Relaxed structures from a DFT study of H at the coincidence interface of Cu(111) with Ru(0001)

They can include metastable forms and reference structures, such as a clean host or a free molecule. Learned potentials proposed many of the starting structures, and made any amorphous part.

A periodic cell (Cu91HRu48), relaxed in r2SCAN with the first 25 atoms held:
140
Lattice="8.8487 2.1895 0 -6.3205 6.5684 0 0 0 23.3596" pbc="T T T"
Ru 1.865 1.82 19.224
Ru -0.64 2.51 19.224
Ru 6.286 2.876 19.211
Ru 3.736 3.631 19.201
Ru 1.248 4.398 19.211
Ru -1.245 5.075 19.206
Ru 5.706 5.415 19.201
Ru -3.764 5.81 19.211
Ru 3.176 6.228 19.201
Ru -6.305 6.564 19.224
Ru 0.625 6.946 19.206
Ru -1.931 7.631 19.206
Cu 0.414 1.442 21.442
Cu 3.009 1.428 21.478
Cu 5.542 1.465 21.459
Cu 1.751 3.516 21.503
Cu -0.872 3.696 21.478
Cu 6.797 3.752 21.503
Cu 0.398 5.747 21.459
Cu -4.779 5.815 21.503
Cu -2.171 5.871 21.459
Cu 1.633 7.959 21.478
Cu 4.341 3.645 21.597
Cu -3.459 3.742 21.597
Cu 2.886 5.696 21.597
Cu 1.683 0.737 0.175
Cu -2.12 2.923 0.221
Cu 0.394 2.896 0.176
Cu 2.963 2.902 0.222
Cu 5.524 2.894 0.233
Cu 8.018 2.89 0.175
Cu -3.394 5.143 0.232
Cu -0.877 5.102 0.19
Cu 1.645 5.054 0.233
Cu -2.092 7.303 0.19
Cu 0.422 7.255 0.19
Cu 2.932 7.267 0.221
Cu 4.208 5.094 0.279
Cu -0.848 2.163 2.259
Cu 1.675 2.182 2.259
Cu 4.22 2.181 2.272
Cu 6.76 2.16 2.265
Cu -2.119 4.368 2.272
Cu 0.397 4.354 2.266
Cu 2.938 4.361 2.294
Cu 5.482 4.357 2.294
Cu 1.686 6.543 2.272
Cu -5.889 6.557 2.259
Cu -3.37 6.578 2.265
Cu -0.844 6.553 2.255
Cu 4.213 6.562 2.294
Cu 0.424 1.445 4.333
Cu 5.485 1.444 4.318
Cu 2.947 1.458 4.325
Cu -3.367 3.631 4.345
Cu -0.849 3.623 4.326
Cu 1.675 3.637 4.337
Cu 4.213 3.636 4.345
Cu 6.75 3.621 4.336
Cu -4.623 5.835 4.335
Cu -2.105 5.827 4.318
Cu 0.423 5.821 4.319
Cu 2.955 5.827 4.345
Cu 1.703 8.011 4.325
Cu 1.698 0.729 6.404
Cu -2.102 2.878 6.398
Cu 0.416 2.903 6.405
Cu 2.936 2.921 6.398
Cu 5.478 2.898 6.392
Cu 8.024 2.896 6.404
Cu -3.353 5.09 6.391
Cu -0.837 5.084 6.364
Cu 1.691 5.105 6.393
Cu 4.221 5.094 6.413
Cu -2.106 7.291 6.364
Cu 0.441 7.288 6.364
Cu 2.982 7.295 6.398
Cu 4.168 2.187 8.424
Cu 6.742 2.179 8.439
Cu -2.077 4.31 8.427
Cu 0.441 4.376 8.443
Cu -3.354 6.54 8.437
Cu -0.829 6.555 8.371
Cu 1.737 6.597 8.428
Cu -0.834 2.149 8.493
Cu 1.675 2.192 8.49
Cu 5.469 4.342 8.48
Cu 2.952 4.394 8.48
Cu 4.255 6.546 8.48
Cu -5.86 6.564 8.491
Cu 5.369 1.468 10.393
Cu -2.04 5.715 10.394
Cu 0.515 5.93 10.402
Cu 2.895 1.335 10.519
Cu -0.701 3.635 10.527
Cu 1.639 8.132 10.526
Cu 0.433 1.446 10.595
Cu -3.303 3.586 10.574
Cu 4.15 3.617 10.571
Cu 1.739 3.681 10.56
Cu 6.691 3.653 10.559
Cu -4.598 5.764 10.558
Cu 2.985 5.898 10.576
H -0.843 6.54 11.746
Ru 1.471 0.365 12.818
Ru 3.388 2.196 12.825
Ru 0.822 2.879 12.817
Ru 7.821 3.247 12.816
Ru -1.721 3.62 12.826
Ru 5.292 4.005 12.832
Ru 2.74 4.689 12.832
Ru 0.207 5.392 12.832
Ru -2.368 6.205 12.831
Ru 4.607 6.555 12.832
Ru 2.123 7.24 12.825
Ru -0.373 8.03 12.831
Ru 1.895 1.807 14.941
Ru -0.641 2.531 14.941
Ru 6.318 2.9 14.943
Ru 1.263 4.354 14.945
Ru -1.277 5.083 14.921
Ru -3.8 5.815 14.945
Ru 0.635 6.905 14.922
Ru -1.898 7.65 14.919
Ru 2.528 8.73 14.942
Ru 3.791 3.633 14.959
Ru 5.677 5.45 14.96
Ru 3.161 6.175 14.962
Ru 3.365 2.166 17.1
Ru 0.835 2.902 17.098
Ru 7.788 3.258 17.099
Ru -1.688 3.628 17.099
Ru 5.259 3.985 17.118
Ru 2.729 4.73 17.117
Ru 0.2 5.459 17.077
Ru -2.314 6.185 17.079
Ru 4.639 6.549 17.118
Ru -4.845 6.914 17.1
Ru 2.1 7.28 17.099
Ru -0.429 8 17.079

A periodic cell (Cu91HRu48), relaxed in r2SCAN with the first 25 atoms held:
140
Lattice="8.8487 2.1895 0 -6.3205 6.5684 0 0 0 23.3596" pbc="T T T"
Ru 1.865 1.82 19.224
Ru -0.64 2.51 19.224
Ru 6.286 2.876 19.211
Ru 3.736 3.631 19.201
Ru 1.248 4.398 19.211
Ru -1.245 5.075 19.206
Ru 5.706 5.415 19.201
Ru -3.764 5.81 19.211
Ru 3.176 6.228 19.201
Ru -6.305 6.564 19.224
Ru 0.625 6.946 19.206
Ru -1.931 7.631 19.206
Cu 0.414 1.442 21.442
Cu 3.009 1.428 21.478
Cu 5.542 1.465 21.459
Cu 1.751 3.516 21.503
Cu -0.872 3.696 21.478
Cu 6.797 3.752 21.503
Cu 0.398 5.747 21.459
Cu -4.779 5.815 21.503
Cu -2.171 5.871 21.459
Cu 1.633 7.959 21.478
Cu 4.341 3.645 21.597
Cu -3.459 3.742 21.597
Cu 2.886 5.696 21.597
Cu 1.689 0.718 0.176
Cu -2.115 2.905 0.222
Cu 0.399 2.876 0.175
Cu 2.969 2.882 0.221
Cu 5.529 2.876 0.231
Cu 8.023 2.871 0.174
Cu 1.65 5.034 0.232
Cu -3.388 5.125 0.235
Cu -0.872 5.083 0.191
Cu 0.427 7.236 0.188
Cu 2.938 7.248 0.22
Cu -2.087 7.284 0.19
Cu 4.214 5.075 0.279
Cu -0.838 2.126 2.257
Cu 1.686 2.145 2.259
Cu 4.23 2.145 2.272
Cu 6.769 2.124 2.263
Cu -2.108 4.332 2.275
Cu 0.407 4.316 2.264
Cu 2.949 4.324 2.292
Cu 5.492 4.322 2.294
Cu -5.878 6.519 2.257
Cu -3.358 6.543 2.269
Cu -0.834 6.518 2.256
Cu 1.696 6.506 2.269
Cu 4.225 6.526 2.295
Cu 0.441 1.388 4.328
Cu 2.965 1.406 4.331
Cu 5.498 1.393 4.318
Cu -3.351 3.579 4.348
Cu -0.832 3.568 4.326
Cu 1.691 3.582 4.333
Cu 4.227 3.585 4.345
Cu 6.764 3.569 4.334
Cu -4.605 5.781 4.335
Cu -2.088 5.775 4.322
Cu 0.437 5.767 4.315
Cu 2.97 5.773 4.34
Cu 1.717 7.957 4.322
Cu 1.724 0.655 6.406
Cu -2.081 2.811 6.402
Cu 0.44 2.82 6.398
Cu 5.495 2.835 6.39
Cu 8.043 2.825 6.399
Cu 2.958 2.852 6.402
Cu -3.328 5.023 6.399
Cu -0.816 5.01 6.365
Cu 1.711 5.031 6.383
Cu 4.238 5.03 6.412
Cu -2.083 7.223 6.374
Cu 0.456 7.218 6.359
Cu 3.003 7.226 6.388
Cu 4.199 2.104 8.433
Cu 6.751 2.094 8.427
Cu -2.052 4.23 8.445
Cu 0.469 4.261 8.421
Cu -0.807 6.456 8.376
Cu 1.762 6.51 8.403
Cu -0.813 2.059 8.493
Cu 1.711 2.095 8.496
Cu 2.977 4.311 8.482
Cu 5.489 4.269 8.48
Cu -5.833 6.482 8.476
Cu -3.317 6.453 8.462
Cu 4.283 6.473 8.479
Cu 0.542 5.761 10.346
Cu -0.928 7.878 10.402
Cu 2.943 1.234 10.546
Cu -0.676 3.527 10.536
Cu -1.983 5.607 10.461
Cu 1.673 8.041 10.466
Cu 0.46 1.362 10.594
Cu -3.285 3.499 10.587
Cu 4.194 3.51 10.571
Cu 6.696 3.543 10.554
Cu 1.789 3.57 10.558
Cu -4.578 5.693 10.564
Cu 3.029 5.81 10.557
H 0.636 6.911 11.791
Ru 1.475 0.366 12.816
Ru -1.026 1.077 12.822
Ru 5.903 1.482 12.838
Ru 3.382 2.199 12.828
Ru 0.814 2.886 12.816
Ru -1.72 3.646 12.829
Ru 5.289 4.013 12.834
Ru 2.735 4.688 12.833
Ru 0.171 5.403 12.813
Ru -2.358 6.229 12.836
Ru 4.612 6.556 12.833
Ru 2.149 7.259 12.82
Ru 1.89 1.814 14.943
Ru -0.645 2.538 14.945
Ru 6.316 2.911 14.949
Ru 1.257 4.363 14.932
Ru -1.28 5.092 14.924
Ru -3.801 5.822 14.946
Ru 0.631 6.913 14.917
Ru -1.902 7.656 14.926
Ru 2.526 8.739 14.941
Ru 3.788 3.642 14.96
Ru 5.676 5.456 14.966
Ru 3.161 6.181 14.961
Ru 3.363 2.171 17.098
Ru 0.833 2.909 17.097
Ru 7.788 3.261 17.102
Ru -1.688 3.632 17.101
Ru 5.256 3.988 17.119
Ru 2.725 4.734 17.116
Ru 0.199 5.464 17.074
Ru -2.315 6.188 17.079
Ru 4.637 6.553 17.119
Ru -4.847 6.917 17.1
Ru 2.098 7.283 17.098
Ru -0.429 8.004 17.078

A periodic cell (Cu91HRu48), relaxed in r2SCAN with the first 25 atoms held:
140
Lattice="8.8487 2.1895 0 -6.3205 6.5684 0 0 0 23.3596" pbc="T T T"
Ru 1.865 1.82 19.224
Ru -0.64 2.51 19.224
Ru 6.286 2.876 19.211
Ru 3.736 3.631 19.201
Ru 1.248 4.398 19.211
Ru -1.245 5.075 19.206
Ru 5.706 5.415 19.201
Ru -3.764 5.81 19.211
Ru 3.176 6.228 19.201
Ru -6.305 6.564 19.224
Ru 0.625 6.946 19.206
Ru -1.931 7.631 19.206
Cu 0.414 1.442 21.442
Cu 3.009 1.428 21.478
Cu 5.542 1.465 21.459
Cu 1.751 3.516 21.503
Cu -0.872 3.696 21.478
Cu 6.797 3.752 21.503
Cu 0.398 5.747 21.459
Cu -4.779 5.815 21.503
Cu -2.171 5.871 21.459
Cu 1.633 7.959 21.478
Cu 4.341 3.645 21.597
Cu -3.459 3.742 21.597
Cu 2.886 5.696 21.597
Cu 1.673 0.741 0.175
Cu -2.129 2.926 0.22
Cu 0.385 2.9 0.175
Cu 2.954 2.906 0.222
Cu 5.515 2.898 0.234
Cu 8.008 2.894 0.176
Cu -3.404 5.147 0.231
Cu -0.886 5.106 0.189
Cu 1.636 5.058 0.233
Cu -2.101 7.307 0.19
Cu 0.413 7.259 0.19
Cu 2.922 7.272 0.221
Cu 4.199 5.097 0.279
Cu -0.866 2.171 2.258
Cu 1.657 2.19 2.259
Cu 4.202 2.188 2.272
Cu 6.742 2.167 2.267
Cu -2.137 4.375 2.27
Cu 0.379 4.361 2.265
Cu 2.921 4.368 2.294
Cu 5.464 4.364 2.292
Cu -5.908 6.565 2.26
Cu -3.388 6.585 2.264
Cu -0.861 6.561 2.256
Cu 1.667 6.551 2.272
Cu 4.195 6.57 2.292
Cu 0.396 1.458 4.332
Cu 2.92 1.468 4.326
Cu 5.458 1.454 4.32
Cu -3.394 3.642 4.339
Cu -0.874 3.636 4.326
Cu 1.649 3.648 4.338
Cu 4.187 3.645 4.344
Cu 6.722 3.632 4.334
Cu -4.651 5.847 4.332
Cu -2.131 5.838 4.316
Cu 0.398 5.832 4.319
Cu 2.929 5.839 4.344
Cu 1.676 8.023 4.329
Cu 1.657 0.744 6.401
Cu -2.137 2.894 6.39
Cu 0.382 2.92 6.407
Cu 2.903 2.932 6.4
Cu 5.443 2.909 6.393
Cu 7.984 2.914 6.406
Cu -3.389 5.105 6.382
Cu -0.869 5.102 6.365
Cu 1.66 5.12 6.394
Cu 4.188 5.107 6.406
Cu -2.142 7.304 6.367
Cu 0.407 7.302 6.371
Cu 2.946 7.31 6.399
Cu 4.131 2.198 8.435
Cu -2.119 4.334 8.412
Cu 0.405 4.406 8.445
Cu -3.409 6.557 8.43
Cu -0.869 6.582 8.376
Cu 1.691 6.611 8.438
Cu -0.878 2.174 8.49
Cu 1.633 2.211 8.492
Cu 6.695 2.193 8.453
Cu 2.915 4.407 8.478
Cu 5.43 4.351 8.467
Cu -5.919 6.585 8.487
Cu 4.208 6.563 8.466
Cu 5.308 1.472 10.446
Cu -2.062 5.779 10.368
Cu 0.43 5.979 10.437
Cu 2.843 1.35 10.527
Cu -3.37 3.574 10.511
Cu -0.73 3.667 10.509
Cu -4.687 5.783 10.531
Cu 1.577 8.144 10.543
Cu 0.387 1.465 10.591
Cu 4.107 3.631 10.574
Cu 1.694 3.712 10.556
Cu 6.658 3.67 10.56
Cu 2.92 5.909 10.572
H -2.76 4.757 11.777
Ru 1.472 0.372 12.809
Ru 3.404 2.187 12.829
Ru 0.826 2.876 12.816
Ru 7.82 3.243 12.814
Ru -1.693 3.599 12.834
Ru 5.291 3.992 12.828
Ru 2.742 4.686 12.83
Ru 0.206 5.407 12.836
Ru -2.318 6.24 12.832
Ru 4.585 6.549 12.825
Ru 2.117 7.238 12.828
Ru -0.368 8 12.837
Ru 1.9 1.805 14.941
Ru -0.636 2.527 14.944
Ru 6.322 2.898 14.939
Ru 1.267 4.352 14.943
Ru -1.27 5.084 14.921
Ru -3.794 5.818 14.934
Ru 0.638 6.903 14.925
Ru -1.892 7.65 14.93
Ru 2.534 8.73 14.94
Ru 3.793 3.633 14.961
Ru 5.68 5.446 14.959
Ru 3.165 6.173 14.965
Ru 3.367 2.166 17.101
Ru 0.837 2.902 17.099
Ru 7.791 3.256 17.099
Ru -1.685 3.627 17.099
Ru 5.26 3.984 17.117
Ru 2.73 4.73 17.118
Ru 0.202 5.458 17.078
Ru -2.312 6.184 17.079
Ru 4.642 6.549 17.117
Ru -4.842 6.913 17.099
Ru 2.103 7.28 17.099
Ru -0.425 8 17.079

A periodic cell (Cu91HRu48), relaxed in r2SCAN with the first 25 atoms held:
140
Lattice="8.8487 2.1895 0 -6.3205 6.5684 0 0 0 23.3596" pbc="T T T"
Ru 1.865 1.82 19.224
Ru -0.64 2.51 19.224
Ru 6.286 2.876 19.211
Ru 3.736 3.631 19.201
Ru 1.248 4.398 19.211
Ru -1.245 5.075 19.206
Ru 5.706 5.415 19.201
Ru -3.764 5.81 19.211
Ru 3.176 6.228 19.201
Ru -6.305 6.564 19.224
Ru 0.625 6.946 19.206
Ru -1.931 7.631 19.206
Cu 0.414 1.442 21.442
Cu 3.009 1.428 21.478
Cu 5.542 1.465 21.459
Cu 1.751 3.516 21.503
Cu -0.872 3.696 21.478
Cu 6.797 3.752 21.503
Cu 0.398 5.747 21.459
Cu -4.779 5.815 21.503
Cu -2.171 5.871 21.459
Cu 1.633 7.959 21.478
Cu 4.341 3.645 21.597
Cu -3.459 3.742 21.597
Cu 2.886 5.696 21.597
Cu 1.684 0.736 0.176
Cu -2.118 2.922 0.221
Cu 0.396 2.895 0.176
Cu 2.965 2.901 0.222
Cu 5.526 2.894 0.232
Cu 8.02 2.889 0.176
Cu -3.392 5.143 0.232
Cu -0.875 5.102 0.19
Cu 1.646 5.053 0.234
Cu -2.09 7.302 0.19
Cu 0.424 7.254 0.19
Cu 2.933 7.267 0.221
Cu 4.21 5.093 0.279
Cu -0.845 2.162 2.26
Cu 1.678 2.181 2.26
Cu 4.223 2.179 2.272
Cu 6.763 2.159 2.265
Cu -2.115 4.367 2.272
Cu 0.4 4.353 2.267
Cu 2.942 4.36 2.293
Cu 5.485 4.356 2.292
Cu 1.688 6.542 2.273
Cu -5.886 6.555 2.26
Cu -3.366 6.576 2.266
Cu -0.841 6.552 2.256
Cu 4.217 6.561 2.293
Cu 0.43 1.443 4.334
Cu 5.489 1.442 4.319
Cu 2.952 1.455 4.328
Cu -3.362 3.629 4.342
Cu -0.843 3.622 4.33
Cu 1.68 3.635 4.336
Cu 4.217 3.633 4.341
Cu 6.754 3.621 4.336
Cu -4.619 5.832 4.335
Cu -2.1 5.825 4.32
Cu 0.427 5.82 4.321
Cu 2.959 5.826 4.342
Cu 1.706 8.011 4.328
Cu 1.704 0.723 6.406
Cu -2.095 2.879 6.398
Cu 0.426 2.9 6.407
Cu 2.944 2.916 6.396
Cu 5.484 2.897 6.389
Cu 8.029 2.897 6.407
Cu -3.346 5.087 6.389
Cu -0.829 5.083 6.371
Cu 1.697 5.103 6.391
Cu 4.226 5.092 6.402
Cu -2.098 7.286 6.369
Cu 0.445 7.287 6.37
Cu 2.985 7.293 6.397
Cu 4.183 2.175 8.425
Cu 6.743 2.18 8.442
Cu -2.066 4.319 8.431
Cu 0.454 4.377 8.448
Cu -3.344 6.53 8.442
Cu -0.821 6.552 8.385
Cu 1.732 6.593 8.429
Cu -0.824 2.155 8.494
Cu 1.688 2.183 8.491
Cu 5.477 4.345 8.469
Cu 2.96 4.387 8.468
Cu 4.258 6.544 8.468
Cu -5.861 6.561 8.492
Cu 5.378 1.427 10.428
Cu -1.995 5.729 10.436
Cu 0.496 5.945 10.44
Cu 2.911 1.318 10.523
Cu -3.262 3.612 10.537
Cu -0.687 3.643 10.534
Cu 4.162 3.566 10.53
Cu 1.745 3.669 10.548
Cu 6.701 3.653 10.547
Cu -4.593 5.766 10.546
Cu 2.952 5.914 10.536
Cu 1.635 8.131 10.528
Cu 0.44 1.444 10.593
H 4.218 5.086 11.731
Ru 1.472 0.364 12.813
Ru 3.39 2.179 12.827
Ru 0.82 2.881 12.812
Ru 7.818 3.245 12.812
Ru -1.709 3.633 12.828
Ru 5.309 3.978 12.826
Ru 2.708 4.687 12.826
Ru 0.183 5.409 12.838
Ru -2.344 6.216 12.838
Ru 4.62 6.582 12.827
Ru 2.105 7.244 12.827
Ru -0.38 8.001 12.838
Ru 1.893 1.808 14.939
Ru -0.642 2.529 14.94
Ru 6.319 2.898 14.943
Ru 1.26 4.353 14.943
Ru -1.279 5.084 14.922
Ru -3.8 5.817 14.946
Ru 0.634 6.903 14.922
Ru -1.898 7.65 14.92
Ru 2.528 8.73 14.941
Ru 3.789 3.632 14.958
Ru 5.678 5.448 14.96
Ru 3.16 6.177 14.962
Ru 3.364 2.167 17.099
Ru 0.833 2.903 17.098
Ru 7.789 3.257 17.099
Ru -1.688 3.627 17.099
Ru 5.258 3.984 17.117
Ru 2.727 4.73 17.116
Ru 0.199 5.459 17.077
Ru -2.314 6.185 17.079
Ru 4.639 6.549 17.118
Ru -4.845 6.915 17.1
Ru 2.1 7.28 17.099
Ru -0.429 7.999 17.079

A periodic cell (Cu91HRu48), relaxed in r2SCAN with the first 25 atoms held:
140
Lattice="8.8487 2.1895 0 -6.3205 6.5684 0 0 0 23.3596" pbc="T T T"
Ru 1.865 1.82 19.224
Ru -0.64 2.51 19.224
Ru 6.286 2.876 19.211
Ru 3.736 3.631 19.201
Ru 1.248 4.398 19.211
Ru -1.245 5.075 19.206
Ru 5.706 5.415 19.201
Ru -3.764 5.81 19.211
Ru 3.176 6.228 19.201
Ru -6.305 6.564 19.224
Ru 0.625 6.946 19.206
Ru -1.931 7.631 19.206
Cu 0.414 1.442 21.442
Cu 3.009 1.428 21.478
Cu 5.542 1.465 21.459
Cu 1.751 3.516 21.503
Cu -0.872 3.696 21.478
Cu 6.797 3.752 21.503
Cu 0.398 5.747 21.459
Cu -4.779 5.815 21.503
Cu -2.171 5.871 21.459
Cu 1.633 7.959 21.478
Cu 4.341 3.645 21.597
Cu -3.459 3.742 21.597
Cu 2.886 5.696 21.597
Cu 1.683 0.727 0.175
Cu -2.121 2.914 0.221
Cu 0.394 2.886 0.175
Cu 2.963 2.891 0.221
Cu 5.523 2.885 0.232
Cu 8.017 2.88 0.175
Cu 1.644 5.043 0.232
Cu -3.395 5.134 0.234
Cu -0.878 5.092 0.191
Cu 0.421 7.245 0.189
Cu -2.092 7.293 0.19
Cu 2.931 7.257 0.22
Cu 4.207 5.084 0.279
Cu -0.85 2.144 2.257
Cu 6.758 2.141 2.264
Cu 1.675 2.163 2.259
Cu 4.219 2.162 2.271
Cu -2.12 4.349 2.274
Cu 0.396 4.334 2.266
Cu 2.937 4.341 2.292
Cu 5.48 4.339 2.292
Cu -5.89 6.537 2.258
Cu -0.845 6.534 2.257
Cu 1.683 6.524 2.27
Cu 4.212 6.543 2.294
Cu -3.37 6.559 2.268
Cu 0.424 1.416 4.328
Cu 2.949 1.429 4.329
Cu 5.482 1.417 4.319
Cu -3.369 3.604 4.345
Cu -0.85 3.595 4.329
Cu 1.674 3.608 4.335
Cu 4.21 3.609 4.341
Cu 6.747 3.596 4.332
Cu -4.625 5.806 4.334
Cu -2.106 5.8 4.324
Cu 0.42 5.792 4.319
Cu 2.951 5.798 4.34
Cu 1.699 7.983 4.323
Cu 1.699 0.689 6.402
Cu -2.104 2.846 6.4
Cu 0.417 2.861 6.403
Cu 2.937 2.882 6.399
Cu 5.471 2.868 6.385
Cu 8.02 2.861 6.395
Cu -0.838 5.047 6.373
Cu -3.354 5.055 6.395
Cu 1.688 5.064 6.389
Cu 4.216 5.061 6.407
Cu 0.435 7.249 6.365
Cu -2.103 7.254 6.375
Cu 2.977 7.256 6.391
Cu 4.175 2.143 8.436
Cu 6.719 2.14 8.417
Cu -2.079 4.272 8.441
Cu 0.442 4.323 8.444
Cu -3.346 6.494 8.449
Cu -0.83 6.504 8.391
Cu 1.726 6.54 8.418
Cu -0.84 2.105 8.487
Cu 1.683 2.141 8.486
Cu 2.952 4.346 8.477
Cu 5.461 4.309 8.473
Cu -5.866 6.516 8.473
Cu 4.25 6.505 8.473
Cu 5.357 1.366 10.433
Cu 0.497 5.86 10.427
Cu 1.572 8.045 10.445
Cu 2.91 1.283 10.532
Cu -0.699 3.58 10.534
Cu 6.669 3.595 10.54
Cu -4.568 5.713 10.536
Cu -2.003 5.658 10.451
Cu 0.438 1.418 10.56
Cu -3.305 3.539 10.577
Cu 1.752 3.629 10.554
Cu 4.158 3.562 10.572
Cu 2.986 5.854 10.561
H -6.265 6.527 11.783
Ru 3.393 2.194 12.826
Ru 0.822 2.891 12.821
Ru 7.796 3.279 12.813
Ru -1.72 3.64 12.829
Ru 5.294 4.007 12.828
Ru 2.734 4.691 12.828
Ru 0.188 5.416 12.841
Ru -2.338 6.223 12.838
Ru 4.616 6.553 12.834
Ru -4.801 6.942 12.813
Ru 2.102 7.21 12.807
Ru -0.389 8.009 12.843
Ru 1.896 1.813 14.945
Ru -0.641 2.536 14.943
Ru 6.317 2.904 14.941
Ru 1.262 4.358 14.94
Ru -1.276 5.087 14.925
Ru -3.798 5.817 14.944
Ru 0.634 6.909 14.921
Ru -1.897 7.654 14.925
Ru 2.529 8.733 14.941
Ru 3.791 3.638 14.958
Ru 5.677 5.453 14.962
Ru 3.162 6.178 14.959
Ru 3.364 2.169 17.099
Ru 0.834 2.905 17.1
Ru 7.788 3.259 17.099
Ru -1.687 3.629 17.1
Ru 5.259 3.986 17.117
Ru 2.728 4.733 17.115
Ru 0.201 5.462 17.077
Ru -2.314 6.187 17.079
Ru 4.639 6.55 17.12
Ru -4.845 6.916 17.098
Ru 2.1 7.282 17.097
Ru -0.428 8.002 17.081

A periodic cell (Cu91HRu48), relaxed in r2SCAN with the first 25 atoms held:
140
Lattice="8.8487 2.1895 0 -6.3205 6.5684 0 0 0 23.3596" pbc="T T T"
Ru 1.865 1.82 19.224
Ru -0.64 2.51 19.224
Ru 6.286 2.876 19.211
Ru 3.736 3.631 19.201
Ru 1.248 4.398 19.211
Ru -1.245 5.075 19.206
Ru 5.706 5.415 19.201
Ru -3.764 5.81 19.211
Ru 3.176 6.228 19.201
Ru -6.305 6.564 19.224
Ru 0.625 6.946 19.206
Ru -1.931 7.631 19.206
Cu 0.414 1.442 21.442
Cu 3.009 1.428 21.478
Cu 5.542 1.465 21.459
Cu 1.751 3.516 21.503
Cu -0.872 3.696 21.478
Cu 6.797 3.752 21.503
Cu 0.398 5.747 21.459
Cu -4.779 5.815 21.503
Cu -2.171 5.871 21.459
Cu 1.633 7.959 21.478
Cu 4.341 3.645 21.597
Cu -3.459 3.742 21.597
Cu 2.886 5.696 21.597
Cu 1.717 0.72 0.174
Cu -2.087 2.909 0.221
Cu 0.427 2.88 0.177
Cu 2.995 2.885 0.219
Cu 5.557 2.88 0.226
Cu 8.052 2.874 0.172
Cu 1.677 5.036 0.235
Cu -3.359 5.126 0.235
Cu -0.844 5.085 0.193
Cu 0.455 7.238 0.188
Cu 2.965 7.249 0.22
Cu -2.058 7.287 0.188
Cu 4.24 5.077 0.279
Cu -0.785 2.133 2.256
Cu 6.822 2.131 2.258
Cu 1.741 2.151 2.258
Cu 4.285 2.151 2.267
Cu -2.055 4.337 2.277
Cu 0.46 4.32 2.27
Cu 3.001 4.328 2.293
Cu 5.544 4.329 2.29
Cu -5.825 6.525 2.253
Cu -3.303 6.547 2.267
Cu -0.781 6.522 2.256
Cu 1.748 6.511 2.27
Cu 4.277 6.53 2.294
Cu 0.523 1.399 4.322
Cu 3.049 1.413 4.327
Cu 5.578 1.401 4.314
Cu -3.275 3.586 4.348
Cu -0.754 3.575 4.334
Cu 1.769 3.588 4.339
Cu 4.305 3.593 4.34
Cu 6.842 3.58 4.328
Cu -4.527 5.789 4.33
Cu -2.01 5.78 4.326
Cu 0.513 5.772 4.319
Cu 3.044 5.779 4.341
Cu 1.794 7.967 4.314
Cu 1.838 0.668 6.392
Cu -1.981 2.824 6.406
Cu 0.546 2.834 6.408
Cu 5.598 2.848 6.378
Cu 8.15 2.844 6.38
Cu 3.067 2.86 6.401
Cu -3.23 5.03 6.4
Cu -0.715 5.017 6.379
Cu 1.806 5.037 6.392
Cu 4.334 5.039 6.411
Cu -1.97 7.227 6.376
Cu 0.559 7.227 6.354
Cu 3.1 7.235 6.379
Cu 4.339 2.107 8.426
Cu 6.889 2.117 8.396
Cu -5.686 6.506 8.434
Cu -0.661 6.459 8.391
Cu 1.88 6.509 8.402
Cu -0.683 2.08 8.489
Cu 1.849 2.109 8.493
Cu -1.934 4.247 8.463
Cu 0.587 4.28 8.461
Cu 3.092 4.316 8.485
Cu 5.603 4.286 8.47
Cu -3.176 6.458 8.457
Cu 4.395 6.485 8.477
Cu 0.729 5.807 10.437
Cu -0.73 7.888 10.382
Cu 1.896 8.029 10.376
Cu 3.113 1.237 10.533
Cu 4.314 3.492 10.548
Cu 6.819 3.585 10.508
Cu -1.793 5.642 10.49
Cu 0.596 1.386 10.579
Cu -3.171 3.528 10.587
Cu -0.564 3.545 10.561
Cu 1.908 3.556 10.572
Cu -4.406 5.715 10.56
Cu 3.175 5.81 10.568
H 1.013 8.376 11.829
Ru -1.028 1.102 12.823
Ru 3.356 2.206 12.831
Ru 0.81 2.894 12.816
Ru -1.722 3.646 12.828
Ru 5.282 4.017 12.828
Ru 2.717 4.7 12.829
Ru 0.153 5.423 12.825
Ru -2.376 6.226 12.836
Ru 4.601 6.548 12.829
Ru -4.854 6.928 12.813
Ru 2.105 7.22 12.807
Ru -0.469 8.007 12.861
Ru 1.876 1.81 14.942
Ru -0.654 2.538 14.949
Ru 6.304 2.908 14.941
Ru 1.246 4.364 14.932
Ru -1.292 5.091 14.931
Ru 0.618 6.91 14.916
Ru -1.921 7.654 14.936
Ru 2.516 8.733 14.938
Ru 3.777 3.642 14.951
Ru 5.666 5.455 14.963
Ru -3.816 5.817 14.952
Ru 3.147 6.184 14.959
Ru 3.355 2.172 17.098
Ru 0.828 2.908 17.097
Ru 7.782 3.26 17.102
Ru -1.694 3.631 17.102
Ru 5.251 3.987 17.118
Ru 2.721 4.734 17.113
Ru 0.193 5.464 17.075
Ru -2.323 6.187 17.081
Ru 4.631 6.55 17.12
Ru -4.854 6.916 17.101
Ru 2.092 7.282 17.1
Ru -0.436 8.003 17.082
